Relaxed structures: SnPt2Se6

A uniaxial stress strained SnPt2Se6 along [010]. Positive strain is tensile. Indices refer to the conventional cell of the ordered crystal (C2/m). On the hexagonal axes of the simpler crystal in which Sn and Pt aren't told apart, [010] is of the type <11-20>. The atoms and the rest of the lattice relaxed, so that the only stress is the imposed one.

SnPt2Se6 (C2/m), relaxed in r2SCAN+D3(BJ) (VASP):
{"group": "C2/m", "cell": {"a": 11.803, "b": 3.746, "c": 10.361, "beta": 113.42}, "sites": [["Pt", "4i", 0.1687, 0.5, 0.3357], ["Se", "4i", 0.0131, 0, 0.2655], ["Se", "4i", 0.1768, 0.5, 0.5807], ["Se", "4i", 0.1787, 0.5, 0.098], ["Sn", "2a", 0, 0, 0]]}

SnPt2Se6 (C2/m), relaxed in rev-vdW-DF2 (VASP):
{"group": "C2/m", "cell": {"a": 11.678, "b": 3.781, "c": 10.379, "beta": 112.58}, "sites": [["Pt", "4i", 0.1688, 0.5, 0.3359], ["Se", "4i", 0.0118, 0, 0.2674], ["Se", "4i", 0.1751, 0.5, 0.5816], ["Se", "4i", 0.1823, 0.5, 0.0987], ["Sn", "2a", 0, 0, 0]]}

SnPt2Se6 (C2/m), -1% uniaxial strain along [010], relaxed in r2SCAN+D3(BJ) (VASP):
{"group": "C2/m", "cell": {"a": 11.84, "b": 3.709, "c": 10.394, "beta": 113.49}, "sites": [["Pt", "4i", 0.1687, 0.5, 0.3357], ["Se", "4i", 0.0123, 0, 0.2644], ["Se", "4i", 0.1762, 0.5, 0.5797], ["Se", "4i", 0.179, 0.5, 0.0987], ["Sn", "2a", 0, 0, 0]]}

SnPt2Se6 (C2/m), -1% uniaxial strain along [010], relaxed in rev-vdW-DF2 (VASP):
{"group": "C2/m", "cell": {"a": 11.719, "b": 3.744, "c": 10.416, "beta": 112.67}, "sites": [["Pt", "4i", 0.1688, 0.5, 0.3358], ["Se", "4i", 0.011, 0, 0.2662], ["Se", "4i", 0.1744, 0.5, 0.5805], ["Se", "4i", 0.1826, 0.5, 0.0994], ["Sn", "2a", 0, 0, 0]]}

SnPt2Se6 (C2/m), -0.5% uniaxial strain along [010], relaxed in r2SCAN+D3(BJ) (VASP):
{"group": "C2/m", "cell": {"a": 11.82, "b": 3.728, "c": 10.38, "beta": 113.48}, "sites": [["Pt", "4i", 0.1687, 0.5, 0.3357], ["Se", "4i", 0.0127, 0, 0.2649], ["Se", "4i", 0.1764, 0.5, 0.5801], ["Se", "4i", 0.1789, 0.5, 0.0985], ["Sn", "2a", 0, 0, 0]]}

SnPt2Se6 (C2/m), -0.5% uniaxial strain along [010], relaxed in rev-vdW-DF2 (VASP):
{"group": "C2/m", "cell": {"a": 11.699, "b": 3.762, "c": 10.396, "beta": 112.61}, "sites": [["Pt", "4i", 0.1688, 0.5, 0.3359], ["Se", "4i", 0.0114, 0, 0.2669], ["Se", "4i", 0.1748, 0.5, 0.5811], ["Se", "4i", 0.1824, 0.5, 0.099], ["Sn", "2a", 0, 0, 0]]}

SnPt2Se6 (C2/m), +0.5% uniaxial strain along [010], relaxed in r2SCAN+D3(BJ) (VASP):
{"group": "C2/m", "cell": {"a": 11.782, "b": 3.765, "c": 10.339, "beta": 113.33}, "sites": [["Pt", "4i", 0.1687, 0.5, 0.3358], ["Se", "4i", 0.0135, 0, 0.2661], ["Se", "4i", 0.1772, 0.5, 0.5813], ["Se", "4i", 0.1784, 0.5, 0.0975], ["Sn", "2a", 0, 0, 0]]}

SnPt2Se6 (C2/m), +0.5% uniaxial strain along [010], relaxed in rev-vdW-DF2 (VASP):
{"group": "C2/m", "cell": {"a": 11.657, "b": 3.8, "c": 10.362, "beta": 112.54}, "sites": [["Pt", "4i", 0.1688, 0.5, 0.3359], ["Se", "4i", 0.0121, 0, 0.268], ["Se", "4i", 0.1754, 0.5, 0.5821], ["Se", "4i", 0.1821, 0.5, 0.0983], ["Sn", "2a", 0, 0, 0]]}

SnPt2Se6 (C2/m), +1% uniaxial strain along [010], relaxed in r2SCAN+D3(BJ) (VASP):
{"group": "C2/m", "cell": {"a": 11.76, "b": 3.784, "c": 10.323, "beta": 113.3}, "sites": [["Pt", "4i", 0.1687, 0.5, 0.3358], ["Se", "4i", 0.0139, 0, 0.2666], ["Se", "4i", 0.1775, 0.5, 0.5818], ["Se", "4i", 0.1783, 0.5, 0.0972], ["Sn", "2a", 0, 0, 0]]}

SnPt2Se6 (C2/m), +1% uniaxial strain along [010], relaxed in rev-vdW-DF2 (VASP):
{"group": "C2/m", "cell": {"a": 11.637, "b": 3.819, "c": 10.342, "beta": 112.48}, "sites": [["Pt", "4i", 0.1687, 0.5, 0.336], ["Se", "4i", 0.0125, 0, 0.2686], ["Se", "4i", 0.1758, 0.5, 0.5827], ["Se", "4i", 0.1819, 0.5, 0.0979], ["Sn", "2a", 0, 0, 0]]}

SnPt2Se6 (C2/m), +1% uniaxial strain along [010], other dimensions held, relaxed in r2SCAN+D3(BJ) (VASP):
{"group": "C2/m", "cell": {"a": 11.793, "b": 3.784, "c": 10.36, "beta": 113.39}, "sites": [["Pt", "4i", 0.1687, 0.5, 0.3358], ["Se", "4i", 0.0142, 0, 0.2662], ["Se", "4i", 0.1777, 0.5, 0.5812], ["Se", "4i", 0.1781, 0.5, 0.0978], ["Sn", "2a", 0, 0, 0]]}

SnPt2Se6 (C2/m), +1% uniaxial strain along [010], other dimensions held, relaxed in rev-vdW-DF2 (VASP):
{"group": "C2/m", "cell": {"a": 11.679, "b": 3.819, "c": 10.379, "beta": 112.58}, "sites": [["Pt", "4i", 0.1688, 0.5, 0.336], ["Se", "4i", 0.0129, 0, 0.2682], ["Se", "4i", 0.1761, 0.5, 0.5822], ["Se", "4i", 0.1816, 0.5, 0.0985], ["Sn", "2a", 0, 0, 0]]}
